Relaxed point defects in Al2Si2O7 (C2/c)

Each is one defect in a periodic cell, named by the atoms that it adds and removes. Nearby atoms may have rearranged, and its site needn't be the most stable one. Unless it was free, the lattice is the bulk crystal's, which may come from another functional.

One interstitial As atom (Al16AsO56Si16, charge -3), loosely relaxed in r2SCAN:
89
Lattice="-0.0106 -3.828 -8.7464 -6.9103 -7.656 0.0002 -10.3654 3.828 0.0003" pbc="T T T"
Al -8.252 -3.279 -8.565
Al -8.158 -10.843 -8.517
Al -11.639 -7.088 -8.529
Al -4.678 -7.142 -8.459
O -13.295 -3.018 -7.965
O -12.713 -8.308 -7.873
As -6.819 -7.802 -7.918
O -9.466 -4.364 -7.937
O -16.858 -7.007 -7.782
O -9.992 -6.908 -7.769
O -6.59 -3.167 -7.845
O -2.227 -4.389 -7.742
O -9.097 -9.515 -7.615
O -12.427 -5.646 -7.61
O -8.894 -1.788 -7.556
O -5.216 -5.425 -7.486
O -14.731 -4.722 -7.131
Si -5.861 -1.963 -6.984
Si -12.664 -1.925 -6.957
Si -16.075 -5.752 -6.898
Si -9.392 -5.619 -6.946
O -11.207 -2.507 -6.544
O -4.4 -2.454 -6.498
O -7.907 -5.67 -6.351
O -14.793 -6.779 -6.274
Si -13.479 -5.742 -6.263
Si -6.268 -5.784 -6.221
Si -2.904 -1.929 -6.162
Si -9.734 -1.964 -6.145
O -6.713 -1.794 -5.593
O -3.156 -5.634 -5.544
O -10.272 -5.51 -5.55
O -6.578 -9.51 -5.43
O -12.53 -6.955 -5.358
O -9.822 -8.215 -5.337
O -6.119 -4.433 -5.261
O -8.99 -3.166 -5.31
O -2.157 -3.09 -5.259
O -5.588 -6.919 -5.183
O -13.215 -4.526 -5.185
O -9.869 -0.68 -5.24
Al -10.912 -7.029 -4.619
Al -14.26 -3.28 -4.572
Al -7.29 -3.322 -4.608
Al -10.836 0.578 -4.534
Al -6.516 -0.509 -4.305
Al -6.456 -8.245 -4.163
Al -9.917 -4.383 -4.164
Al -3.08 -4.387 -4.2
O -8.222 -4.6 -3.547
O -11.804 -0.663 -3.453
O -4.836 -0.679 -3.492
O -7.558 -7.127 -3.417
O -15.176 -4.511 -3.399
O -4.087 -3.197 -3.429
O -10.883 -3.144 -3.42
O -7.204 -2.011 -3.292
O -7.443 0.61 -3.334
O -10.643 -5.857 -3.194
O -14.075 -2.063 -3.21
O -10.626 1.772 -3.168
Si -7.55 -5.762 -2.604
Si -10.963 -1.785 -2.597
Si -4.106 -1.847 -2.581
Si -14.415 -5.678 -2.543
O -9.537 -1.018 -2.384
O -6.046 -5.267 -2.253
O -2.597 -1.361 -2.193
O -12.942 -5.129 -2.146
Si -8.135 -1.749 -1.96
Si -11.457 -5.683 -1.756
Si -4.552 -5.702 -1.796
Si -1.107 -1.86 -1.778
O -8.608 -3.124 -1.391
O -8.396 -5.9 -1.201
O -11.738 -2.031 -1.162
O -4.89 -2.027 -1.154
O -8.357 1.794 -1.136
O -3.786 -4.511 -0.973
O -11.464 0.6 -0.981
O -4.647 0.606 -0.952
O -14.938 -3.204 -0.917
O -7.344 -0.767 -0.887
O -0.366 -0.685 -0.898
O -10.741 -4.54 -0.847
Al -8.971 -4.312 -0.155
Al -12.496 -0.571 -0.198
Al -5.627 -0.618 -0.189
Al -9.068 3.279 -0.137

One interstitial As atom (Al16AsO56Si16, charge -1), loosely relaxed in r2SCAN:
89
Lattice="-0.0106 -3.828 -8.7464 -6.9103 -7.656 0.0002 -10.3654 3.828 0.0003" pbc="T T T"
As -6.969 -7.588 -8.657
Al -8.203 -10.907 -8.567
Al -4.73 -7.075 -8.566
Al -8.245 -3.273 -8.556
Al -11.664 -7.091 -8.537
O -9.339 -4.449 -7.889
O -13.406 -3.137 -7.865
O -12.733 -8.283 -7.832
O -10.008 -6.975 -7.763
O -16.874 -6.933 -7.839
O -2.231 -4.492 -7.795
O -6.605 -3.159 -7.787
O -9.078 -9.573 -7.613
O -12.458 -5.647 -7.598
O -8.94 -1.787 -7.58
O -5.273 -8.338 -7.381
O -5.295 -5.463 -7.443
Si -9.274 -5.735 -6.939
Si -12.701 -1.991 -6.945
Si -5.876 -1.943 -6.945
Si -16.08 -5.925 -6.816
O -11.236 -2.553 -6.509
O -4.413 -2.443 -6.479
O -14.674 -6.612 -6.379
O -7.804 -5.859 -6.265
Si -13.238 -5.856 -6.158
Si -9.765 -1.973 -6.157
Si -2.902 -1.971 -6.16
Si -6.211 -5.613 -6.073
O -6.733 -1.735 -5.553
O -6.687 -9.479 -5.518
O -10.19 -5.572 -5.55
O -3.196 -5.645 -5.538
O -9.751 -8.264 -5.333
O -12.428 -6.988 -5.291
O -13.326 -4.502 -5.33
O -8.996 -3.139 -5.291
O -2.176 -3.15 -5.275
O -9.851 -0.616 -5.338
O -5.63 -6.891 -5.204
O -6.081 -4.294 -5.174
Al -10.775 -7.077 -4.565
Al -14.306 -3.279 -4.573
Al -7.329 -3.261 -4.544
Al -10.877 0.546 -4.54
Al -6.514 -8.231 -4.195
Al -9.909 -4.397 -4.181
Al -3.081 -4.414 -4.179
Al -6.435 -0.559 -4.203
O -7.684 -7.163 -3.493
O -8.225 -4.582 -3.52
O -15.215 -4.533 -3.451
O -11.789 -0.694 -3.456
O -4.771 -0.688 -3.46
O -10.891 -3.182 -3.406
O -4.054 -3.218 -3.371
O -7.473 0.6 -3.415
O -10.638 -5.863 -3.195
O -14.063 -2.091 -3.204
O -7.16 -2.016 -3.219
O -10.602 1.737 -3.194
Si -7.612 -5.827 -2.631
Si -14.453 -5.703 -2.585
Si -4.037 -1.851 -2.559
Si -10.982 -1.823 -2.588
O -9.538 -1.088 -2.36
O -6.065 -5.466 -2.317
O -12.973 -5.143 -2.236
O -2.538 -1.339 -2.223
Si -8.118 -1.732 -1.916
Si -4.564 -5.758 -1.798
Si -11.505 -5.684 -1.792
Si -1.076 -1.876 -1.792
O -8.517 -5.984 -1.256
O -8.509 -3.134 -1.277
O -8.37 1.773 -1.165
O -11.762 -2.02 -1.146
O -4.792 -1.936 -1.114
O -3.846 -4.536 -0.958
O -10.799 -4.52 -0.888
O -14.873 -3.241 -0.889
O -7.32 -0.704 -0.918
O -0.336 -0.676 -0.937
O -11.493 0.617 -0.933
O -4.682 0.654 -0.922
Al -9.124 -4.453 -0.173
Al -12.547 -0.571 -0.2
Al -5.635 -0.583 -0.151
Al -9.056 3.262 -0.186

One interstitial As atom (Al16AsO56Si16, charge +1), loosely relaxed in r2SCAN:
89
Lattice="-0.0106 -3.828 -8.7464 -6.9103 -7.656 0.0002 -10.3654 3.828 0.0003" pbc="T T T"
Al -11.707 -7.072 -8.557
Al -4.605 -6.972 -8.553
Al -1.329 -3.267 -8.547
Al -8.22 -3.24 -8.539
O -12.743 -8.26 -7.823
O -10.025 -6.978 -7.806
O -16.902 -6.924 -7.84
O -2.307 -4.471 -7.787
O -9.289 -4.423 -7.835
O -13.361 -3.139 -7.802
O -6.562 -3.145 -7.802
O -9.051 -9.524 -7.597
O -5.414 -8.358 -7.599
O -12.409 -5.615 -7.584
O -8.911 -1.753 -7.568
O -5.325 -5.533 -7.53
Si -9.264 -5.77 -6.993
Si -12.687 -1.953 -6.899
Si -5.855 -1.926 -6.948
O -7.693 -6.278 -6.787
Si -16.1 -5.924 -6.823
O -11.215 -2.476 -6.489
O -4.395 -2.439 -6.478
O -14.657 -6.5 -6.405
Si -6.246 -5.737 -6.175
Si -13.199 -5.804 -6.148
Si -2.888 -1.954 -6.144
Si -9.739 -1.917 -6.145
O -6.691 -9.439 -5.537
O -9.996 -5.604 -5.529
O -3.207 -5.618 -5.509
O -6.697 -1.742 -5.54
O -9.718 -8.254 -5.311
O -5.596 -6.96 -5.303
O -12.402 -6.949 -5.294
O -13.278 -4.452 -5.322
O -6.353 -4.437 -5.286
O -9.009 -3.101 -5.272
O -2.163 -3.139 -5.275
O -9.804 -0.556 -5.324
Al -10.751 -7.067 -4.562
Al -14.298 -3.26 -4.562
Al -7.354 -3.221 -4.557
Al -10.874 0.569 -4.533
Al -6.469 -8.237 -4.189
Al -9.912 -4.358 -4.181
Al -3.098 -4.368 -4.176
Al -6.419 -0.535 -4.206
O -15.186 -4.523 -3.462
O -4.766 -0.642 -3.458
O -7.447 -7.017 -3.438
O -8.242 -4.503 -3.445
O -10.927 -3.166 -3.418
O -4.121 -3.181 -3.416
O -11.809 -0.672 -3.444
O -7.484 0.587 -3.404
O -10.627 -5.828 -3.221
O -14.25 -2.001 -3.215
O -7.145 -2.013 -3.206
O -10.583 1.774 -3.199
Si -14.456 -5.704 -2.588
Si -7.623 -5.726 -2.561
Si -11.006 -1.815 -2.59
Si -4.028 -1.819 -2.592
O -2.517 -1.335 -2.28
O -9.548 -1.125 -2.323
O -12.981 -5.138 -2.247
O -6.183 -5.151 -1.877
Si -8.1 -1.698 -1.917
Si -11.51 -5.661 -1.829
Si -1.067 -1.863 -1.796
Si -4.572 -5.671 -1.735
O -8.548 -5.942 -1.217
O -8.404 -3.112 -1.167
O -11.799 -2.003 -1.155
O -8.374 1.788 -1.164
O -4.752 -1.899 -1.129
O -10.833 -4.473 -0.931
O -3.807 -4.463 -0.938
O -14.926 -3.192 -0.905
O -7.3 -0.705 -0.894
O -0.363 -0.65 -0.93
O -11.467 0.643 -0.923
O -4.626 0.689 -0.937
Al -9.221 -4.46 -0.176
Al -15.982 -4.387 -0.194
Al -12.493 -0.545 -0.177
Al -5.598 -0.525 -0.184
As -6.865 -3.874 -0.093

One interstitial As atom (Al16AsO56Si16, charge +3), loosely relaxed in r2SCAN:
89
Lattice="-0.0106 -3.828 -8.7464 -6.9103 -7.656 0.0002 -10.3654 3.828 0.0003" pbc="T T T"
Al -4.704 -7.018 -8.603
Al -8.24 -3.26 -8.574
Al -11.666 -7.084 -8.456
O -5.906 -8.047 -7.946
O -16.635 -6.796 -7.9
O -9.277 -4.46 -7.857
O -2.505 -4.438 -7.885
O -6.529 -3.046 -7.947
O -12.915 -8.099 -7.803
O -13.419 -3.148 -7.834
O -9.981 -7.036 -7.744
O -5.392 -5.531 -7.576
O -8.905 -1.762 -7.606
O -12.219 -5.529 -7.506
O -8.864 -9.397 -7.367
Si -5.661 -9.342 -7.095
Si -12.764 -1.94 -6.95
Si -5.968 -1.811 -7.002
Si -9.28 -5.768 -6.934
As -0.86 -3.209 -6.583
O -11.226 -2.289 -6.56
O -4.442 -2.208 -6.649
O -7.77 -6.198 -6.523
O -14.593 -5.874 -6.529
Si -6.251 -5.731 -6.174
Si -9.684 -1.967 -6.172
Si -13.074 -5.578 -6.1
Si -3.032 -1.766 -6.069
O -6.713 -9.37 -5.78
O -6.761 -1.744 -5.559
O -10.168 -5.583 -5.539
O -3.209 -5.535 -5.548
O -5.545 -6.972 -5.326
O -6.222 -4.388 -5.318
O -9.028 -3.175 -5.288
O -2.315 -3.017 -5.292
O -9.552 -0.623 -5.266
O -12.589 -6.871 -5.184
O -13.001 -4.263 -5.212
O -9.819 -8.165 -5.142
Al -7.336 -3.297 -4.568
Al -14.236 -3.206 -4.563
Al -10.907 -6.998 -4.525
Al -6.466 -8.266 -4.279
Al -9.881 -4.434 -4.173
Al -2.917 -4.365 -4.159
Al -6.561 -0.557 -4.201
Al -9.768 0.018 -3.661
O -15.118 -4.572 -3.552
O -8.209 -4.59 -3.492
O -11.585 -0.783 -3.485
O -7.895 0.518 -3.483
O -7.48 -7.157 -3.391
O -3.924 -3.181 -3.353
O -4.89 -0.647 -3.411
O -10.925 -3.356 -3.304
O -10.579 -5.898 -3.152
O -7.183 -2.065 -3.211
O -14.044 -2.01 -3.202
O -10.478 1.656 -3.234
Si -14.543 -5.75 -2.58
Si -7.536 -5.78 -2.578
Si -4.093 -1.826 -2.591
Si -11.063 -2.004 -2.531
O -9.51 -1.291 -2.328
O -12.987 -5.628 -2.154
O -6.075 -5.247 -2.128
O -2.552 -1.249 -2.096
Si -11.37 1.86 -1.86
Si -11.423 -5.75 -1.759
Si -4.557 -5.742 -1.798
Si -8.001 -1.905 -1.794
O -8.544 -5.969 -1.222
O -4.895 -1.988 -1.174
O -8.522 1.729 -1.214
O -14.926 -3.339 -1.087
O -11.823 -2.1 -1.106
O -11.522 0.52 -1.053
O -8.207 -3.24 -0.992
O -7.273 -0.695 -0.952
O -3.843 -4.577 -0.867
O -0.487 -0.739 -0.919
O -4.222 0.524 -0.875
O -10.826 -4.582 -0.792
Al -2.304 0.061 -0.745
Al -16.063 -4.353 -0.229
Al -12.53 -0.602 -0.174
Al -5.595 -0.528 -0.17
Al -9.085 -4.474 -0.131

One interstitial As atom (Al16AsO56Si16, charge +5), loosely relaxed in r2SCAN:
89
Lattice="-0.0106 -3.828 -8.7464 -6.9103 -7.656 0.0002 -10.3654 3.828 0.0003" pbc="T T T"
Al -8.194 -10.931 -8.586
Al -8.138 -3.175 -8.634
Al -4.73 -7.105 -8.486
O -16.851 -6.865 -7.955
O -9.258 -4.314 -7.986
O -6.45 -3.059 -7.945
O -9.899 -6.877 -7.795
O -2.296 -4.44 -7.79
O -12.255 -8.101 -7.653
O -5.928 -8.096 -7.726
O -13.436 -3.204 -7.739
O -8.924 -9.425 -7.62
O -5.342 -5.523 -7.565
O -8.854 -1.745 -7.593
O -12.262 -5.528 -7.346
Si -9.136 -5.561 -7.067
Si -5.899 -9.495 -6.978
Si -12.708 -1.955 -6.925
As -11.285 -7.048 -6.675
O -14.743 -6.102 -6.599
O -7.732 -6.054 -6.504
Si -5.824 -2.704 -6.51
O -4.246 -2.73 -6.531
O -11.217 -2.45 -6.527
Si -6.208 -5.676 -6.202
Si -2.826 -2.057 -6.245
Si -9.722 -1.925 -6.191
Si -13.347 -5.585 -6.053
O -10.202 -5.583 -5.785
O -10.109 -8.185 -5.571
O -6.249 -4.121 -5.563
O -6.71 -9.38 -5.547
O -3.221 -5.557 -5.523
O -6.625 -1.759 -5.48
O -12.494 -6.894 -5.374
O -9.691 -0.573 -5.351
O -9.025 -3.174 -5.325
O -2.09 -2.996 -5.157
O -5.662 -6.758 -5.113
O -13.234 -4.361 -5.092
Al -7.446 -3.195 -4.461
Al -14.308 -3.148 -4.503
Al -10.734 0.548 -4.545
Al -9.966 -4.455 -4.283
Al -6.505 -8.22 -4.178
Al -2.941 -4.42 -4.142
Al -6.35 -0.566 -4.138
Al -9.865 -7.656 -3.744
O -7.958 -7.191 -3.576
O -8.156 -4.619 -3.56
O -4.683 -0.807 -3.473
O -11.644 -0.73 -3.484
O -7.279 0.74 -3.478
O -15.208 -4.432 -3.399
O -4.142 -3.4 -3.396
O -10.913 -3.308 -3.383
O -10.492 -6.005 -3.282
O -7.162 -2.012 -3.154
O -10.543 1.76 -3.191
O -13.963 -2.082 -3.117
Si -7.608 -5.845 -2.61
Si -14.417 -5.632 -2.595
Si -4.147 -2.064 -2.566
Si -10.979 -1.93 -2.571
O -2.579 -1.369 -2.468
O -6.04 -5.78 -2.178
O -9.527 -1.368 -2.128
O -12.892 -5.104 -2.001
Si -11.34 -5.818 -1.876
Si -1.067 -1.91 -1.823
Si -14.827 -1.997 -1.732
Si -8.034 -1.866 -1.748
O -8.48 -5.93 -1.229
O -11.949 -2.127 -1.192
O -8.363 1.831 -1.214
O -4.884 -2.128 -1.132
O -4.481 0.482 -1.083
O -10.789 -4.573 -0.991
O -0.366 -0.681 -0.976
O -11.661 0.609 -0.99
O -8.063 -3.231 -0.924
O -7.249 -0.672 -0.935
O -3.906 -4.604 -0.8
O -14.492 -3.348 -0.79
Al -12.529 -3.769 -0.658
Al -9.151 -4.406 -0.262
Al -5.573 -0.594 -0.267
Al -15.949 -4.375 -0.178
Al -12.524 -0.633 -0.14

One interstitial As atom (Al16AsO56Si16, charge -2, atomic moments summing to 0.5 μB), loosely relaxed in r2SCAN:
89
Lattice="-0.0106 -3.828 -8.7464 -6.9103 -7.656 0.0002 -10.3654 3.828 0.0003" pbc="T T T"
Al -8.183 -10.868 -8.53
Al -11.649 -7.078 -8.519
Al -4.637 -7.131 -8.459
Al -8.234 -3.266 -8.55
As -6.803 -8.015 -8.23
O -13.287 -3.022 -7.954
O -12.711 -8.303 -7.856
O -9.358 -4.399 -7.856
O -16.881 -7.049 -7.767
O -9.978 -6.936 -7.772
O -2.264 -4.395 -7.754
O -6.578 -3.175 -7.807
O -9.098 -9.513 -7.623
O -12.425 -5.633 -7.604
O -8.895 -1.792 -7.557
O -5.314 -5.507 -7.475
O -14.776 -4.703 -7.109
Si -5.861 -1.951 -6.96
Si -16.059 -5.811 -6.899
Si -9.303 -5.697 -6.935
Si -12.663 -1.921 -6.949
O -7.767 -5.991 -6.483
O -11.208 -2.488 -6.531
O -4.406 -2.472 -6.48
O -14.767 -6.777 -6.288
Si -13.464 -5.716 -6.254
Si -2.907 -1.941 -6.166
Si -6.221 -5.651 -6.101
Si -9.732 -1.95 -6.142
O -3.186 -5.62 -5.552
O -6.719 -1.757 -5.572
O -6.608 -9.468 -5.48
O -10.142 -5.555 -5.527
O -12.506 -6.921 -5.35
O -9.815 -8.233 -5.335
O -8.993 -3.155 -5.304
O -2.152 -3.103 -5.274
O -5.6 -6.906 -5.237
O -13.196 -4.506 -5.173
O -6.172 -4.339 -5.207
O -9.845 -0.661 -5.238
Al -10.885 -7.037 -4.606
Al -14.261 -3.279 -4.574
Al -7.34 -3.229 -4.549
Al -10.838 0.583 -4.547
Al -6.502 -0.471 -4.295
Al -6.475 -8.239 -4.177
Al -9.92 -4.378 -4.155
Al -3.068 -4.38 -4.189
O -7.57 -7.101 -3.46
O -8.223 -4.571 -3.527
O -4.83 -0.671 -3.48
O -15.196 -4.495 -3.417
O -4.093 -3.198 -3.422
O -10.875 -3.132 -3.417
O -11.8 -0.658 -3.449
O -7.462 0.632 -3.35
O -7.207 -1.971 -3.255
O -10.659 -5.845 -3.194
O -14.091 -2.057 -3.217
O -10.629 1.782 -3.191
Si -7.565 -5.76 -2.613
Si -14.433 -5.663 -2.551
Si -10.957 -1.777 -2.59
Si -4.102 -1.845 -2.575
O -9.543 -0.99 -2.367
O -6.058 -5.277 -2.233
O -12.965 -5.107 -2.158
O -2.59 -1.365 -2.198
Si -8.155 -1.726 -1.933
Si -11.493 -5.678 -1.766
Si -4.551 -5.71 -1.794
Si -1.102 -1.867 -1.789
O -8.639 -3.101 -1.37
O -8.431 -5.917 -1.221
O -11.731 -2.021 -1.152
O -4.87 -2.013 -1.129
O -8.364 1.797 -1.138
O -3.787 -4.516 -0.965
O -11.44 0.605 -0.969
O -4.673 0.617 -0.953
O -10.774 -4.536 -0.856
O -14.945 -3.201 -0.901
O -7.343 -0.756 -0.875
O -0.37 -0.677 -0.922
Al -9.051 -4.342 -0.198
Al -12.484 -0.567 -0.2
Al -5.638 -0.613 -0.185
Al -9.077 3.266 -0.148

One interstitial As atom (Al16AsO56Si16, atomic moments summing to 0.6 μB), loosely relaxed in r2SCAN:
89
Lattice="-0.0106 -3.828 -8.7464 -6.9103 -7.656 0.0002 -10.3654 3.828 0.0003" pbc="T T T"
As -6.924 -7.653 -8.733
Al -4.667 -7.03 -8.557
Al -1.312 -3.268 -8.565
Al -11.683 -7.089 -8.54
Al -8.241 -3.263 -8.541
O -9.338 -4.426 -7.853
O -12.724 -8.283 -7.811
O -10.006 -6.968 -7.784
O -16.892 -6.927 -7.844
O -2.267 -4.496 -7.803
O -13.39 -3.151 -7.828
O -6.592 -3.161 -7.787
O -9.078 -9.563 -7.612
O -12.429 -5.639 -7.585
O -8.93 -1.773 -7.571
O -5.378 -8.342 -7.484
O -5.349 -5.531 -7.49
Si -9.298 -5.735 -6.945
Si -12.697 -1.98 -6.923
Si -5.866 -1.949 -6.936
Si -16.095 -5.931 -6.817
O -7.769 -6.071 -6.496
O -11.232 -2.518 -6.485
O -4.408 -2.475 -6.473
O -14.666 -6.557 -6.401
Si -2.903 -1.978 -6.154
Si -13.219 -5.838 -6.15
Si -6.239 -5.672 -6.1
Si -9.753 -1.953 -6.147
O -6.689 -9.47 -5.522
O -10.133 -5.582 -5.529
O -3.215 -5.63 -5.534
O -6.719 -1.742 -5.54
O -9.759 -8.268 -5.336
O -12.425 -6.972 -5.278
O -13.313 -4.482 -5.331
O -2.165 -3.151 -5.276
O -9.002 -3.132 -5.282
O -9.819 -0.593 -5.327
O -5.619 -6.921 -5.229
O -6.194 -4.351 -5.223
Al -10.77 -7.084 -4.552
Al -14.301 -3.275 -4.563
Al -7.343 -3.245 -4.541
Al -10.87 0.548 -4.534
Al -6.504 -8.243 -4.188
Al -9.912 -4.387 -4.167
Al -3.078 -4.403 -4.177
Al -6.433 -0.553 -4.196
O -7.641 -7.133 -3.496
O -8.229 -4.567 -3.501
O -11.787 -0.69 -3.453
O -4.773 -0.68 -3.453
O -15.209 -4.53 -3.448
O -10.9 -3.18 -3.399
O -4.079 -3.216 -3.386
O -7.484 0.587 -3.402
O -10.63 -5.859 -3.193
O -14.085 -2.076 -3.202
O -7.157 -2.019 -3.206
O -10.589 1.74 -3.191
Si -7.604 -5.809 -2.624
Si -14.459 -5.708 -2.582
Si -10.993 -1.824 -2.581
Si -4.032 -1.849 -2.571
O -9.545 -1.109 -2.327
O -6.078 -5.397 -2.227
O -12.979 -5.146 -2.244
O -2.53 -1.343 -2.25
Si -8.114 -1.731 -1.909
Si -11.513 -5.68 -1.803
Si -4.55 -5.747 -1.785
Si -1.073 -1.878 -1.794
O -8.495 -5.953 -1.235
O -8.46 -3.147 -1.238
O -8.371 1.77 -1.158
O -11.782 -2.02 -1.144
O -4.771 -1.924 -1.115
O -10.82 -4.507 -0.901
O -3.84 -4.518 -0.943
O -14.879 -3.232 -0.883
O -7.319 -0.731 -0.884
O -0.345 -0.671 -0.939
O -11.493 0.624 -0.925
O -4.666 0.665 -0.921
Al -9.179 -4.457 -0.169
Al -12.529 -0.57 -0.19
Al -5.624 -0.562 -0.161
Al -9.061 3.26 -0.188

One interstitial As atom (Al16AsO56Si16, charge +2, atomic moments summing to 0.6 μB), loosely relaxed in r2SCAN:
89
Lattice="-0.0106 -3.828 -8.7464 -6.9103 -7.656 0.0002 -10.3654 3.828 0.0003" pbc="T T T"
Al -11.774 -7.075 -8.561
Al -8.215 -10.909 -8.537
Al -4.486 -6.957 -8.509
Al -8.235 -3.24 -8.53
O -16.883 -6.891 -7.853
O -12.811 -8.251 -7.824
O -10.073 -6.981 -7.821
O -9.298 -4.433 -7.83
O -2.317 -4.418 -7.768
O -6.559 -3.155 -7.809
O -13.276 -3.112 -7.79
O -5.424 -8.328 -7.658
O -8.966 -9.436 -7.591
O -12.396 -5.605 -7.575
O -5.365 -5.592 -7.56
O -8.899 -1.741 -7.565
Si -9.29 -5.783 -6.995
Si -5.855 -1.925 -6.96
Si -12.659 -1.902 -6.876
O -7.725 -6.326 -6.795
Si -16.088 -5.902 -6.824
O -4.357 -2.391 -6.553
O -11.197 -2.41 -6.452
O -14.644 -6.447 -6.412
Si -6.279 -5.773 -6.184
Si -13.179 -5.783 -6.133
Si -9.709 -1.884 -6.129
Si -2.862 -1.923 -6.148
O -6.689 -9.414 -5.55
O -10.014 -5.606 -5.53
O -3.226 -5.6 -5.518
O -6.668 -1.763 -5.531
O -9.706 -8.244 -5.286
O -5.596 -6.973 -5.31
O -12.411 -6.945 -5.274
O -6.379 -4.461 -5.315
O -13.252 -4.427 -5.317
O -9.007 -3.089 -5.265
O -2.152 -3.127 -5.291
O -9.753 -0.515 -5.317
Al -14.295 -3.258 -4.558
Al -7.349 -3.229 -4.569
Al -10.757 -7.071 -4.55
Al -10.864 0.579 -4.536
Al -6.471 -8.23 -4.185
Al -9.921 -4.358 -4.191
Al -3.091 -4.359 -4.192
Al -6.43 -0.544 -4.201
O -15.186 -4.534 -3.47
O -11.801 -0.674 -3.462
O -7.419 -7.001 -3.402
O -8.244 -4.492 -3.444
O -10.957 -3.19 -3.423
O -4.135 -3.191 -3.438
O -4.778 -0.653 -3.442
O -7.538 0.544 -3.406
O -10.604 -5.847 -3.207
O -14.236 -1.995 -3.213
O -7.148 -2.043 -3.192
O -10.615 1.798 -3.207
Si -14.486 -5.738 -2.602
Si -7.609 -5.696 -2.564
Si -11.032 -1.837 -2.602
Si -4.057 -1.848 -2.588
O -12.998 -5.209 -2.276
O -9.564 -1.186 -2.306
O -2.558 -1.379 -2.198
O -6.154 -5.094 -1.867
Si -8.111 -1.72 -1.914
Si -11.535 -5.715 -1.846
Si -1.068 -1.862 -1.783
Si -4.523 -5.655 -1.728
O -8.495 -5.866 -1.177
O -11.825 -2.015 -1.165
O -8.39 1.781 -1.166
O -8.378 -3.158 -1.119
O -4.845 -1.99 -1.138
O -4.612 0.631 -0.951
O -10.913 -4.501 -0.936
O -3.764 -4.445 -0.919
O -14.924 -3.177 -0.908
O -7.321 -0.732 -0.883
O -0.372 -0.636 -0.921
O -11.399 0.635 -0.922
Al -9.342 -4.454 -0.193
Al -15.97 -4.386 -0.201
As -6.826 -3.922 -0.176
Al -12.424 -0.539 -0.169
Al -5.629 -0.54 -0.185

One interstitial As atom (Al16AsO56Si16, charge +4, atomic moments summing to 0.9 μB), loosely relaxed in r2SCAN:
89
Lattice="-0.0106 -3.828 -8.7464 -6.9103 -7.656 0.0002 -10.3654 3.828 0.0003" pbc="T T T"
Al -4.704 -7.013 -8.626
Al -8.234 -3.267 -8.576
Al -11.667 -7.083 -8.455
O -5.879 -8.096 -7.988
O -13.408 -3.078 -7.887
O -6.523 -3.051 -7.947
O -12.893 -8.112 -7.79
O -16.749 -6.835 -7.842
O -9.265 -4.454 -7.831
O -2.319 -4.356 -7.788
O -9.985 -7.045 -7.729
O -5.395 -5.546 -7.588
O -8.913 -1.759 -7.608
O -12.237 -5.522 -7.516
O -8.847 -9.392 -7.348
Si -5.656 -9.352 -7.088
Si -5.96 -1.824 -6.995
Si -9.273 -5.775 -6.928
Si -12.742 -1.95 -6.927
As -0.864 -3.138 -6.585
O -11.229 -2.364 -6.561
O -4.434 -2.239 -6.616
O -7.767 -6.231 -6.532
O -14.608 -5.951 -6.539
Si -6.258 -5.74 -6.181
Si -9.709 -1.977 -6.192
Si -13.088 -5.598 -6.113
Si -3.036 -1.756 -6.057
O -6.735 -9.367 -5.79
O -6.767 -1.739 -5.561
O -10.153 -5.58 -5.528
O -3.207 -5.527 -5.545
O -9.74 -0.54 -5.368
O -5.551 -6.99 -5.336
O -6.238 -4.394 -5.33
O -13.05 -4.264 -5.255
O -2.227 -3.035 -5.326
O -12.579 -6.868 -5.183
O -9.04 -3.106 -5.236
O -9.804 -8.187 -5.101
Al -7.33 -3.293 -4.562
Al -14.252 -3.213 -4.554
Al -10.896 -6.991 -4.516
Al -6.472 -8.253 -4.259
Al -9.888 -4.428 -4.159
Al -6.542 -0.559 -4.2
Al -2.91 -4.395 -4.14
Al -9.803 0.014 -3.672
O -15.12 -4.57 -3.528
O -8.216 -4.572 -3.488
O -11.591 -0.793 -3.475
O -7.923 0.505 -3.522
O -7.477 -7.14 -3.376
O -3.88 -3.136 -3.426
O -4.882 -0.631 -3.404
O -10.973 -3.377 -3.309
O -10.492 1.661 -3.254
O -7.155 -2.065 -3.208
O -14.059 -2.017 -3.192
O -10.561 -5.907 -3.135
Si -14.542 -5.779 -2.594
Si -7.534 -5.756 -2.574
Si -4.088 -1.818 -2.6
Si -11.065 -2.024 -2.531
O -9.505 -1.315 -2.374
O -12.983 -5.682 -2.158
O -6.075 -5.205 -2.139
O -2.554 -1.259 -2.063
Si -11.368 1.854 -1.867
Si -4.569 -5.713 -1.786
Si -7.995 -1.905 -1.807
Si -11.414 -5.77 -1.748
O -8.526 -5.956 -1.203
O -4.913 -1.996 -1.199
O -8.516 1.73 -1.219
O -11.814 -2.101 -1.102
O -11.477 0.511 -1.06
O -14.979 -3.271 -0.997
O -8.208 -3.227 -0.988
O -7.283 -0.685 -0.963
O -3.82 -4.539 -0.898
O -0.485 -0.74 -0.935
O -10.827 -4.59 -0.788
O -4.192 0.509 -0.84
Al -2.275 0.07 -0.742
Al -12.512 -0.59 -0.187
Al -5.606 -0.535 -0.18
Al -9.167 3.269 -0.245
Al -9.089 -4.46 -0.139
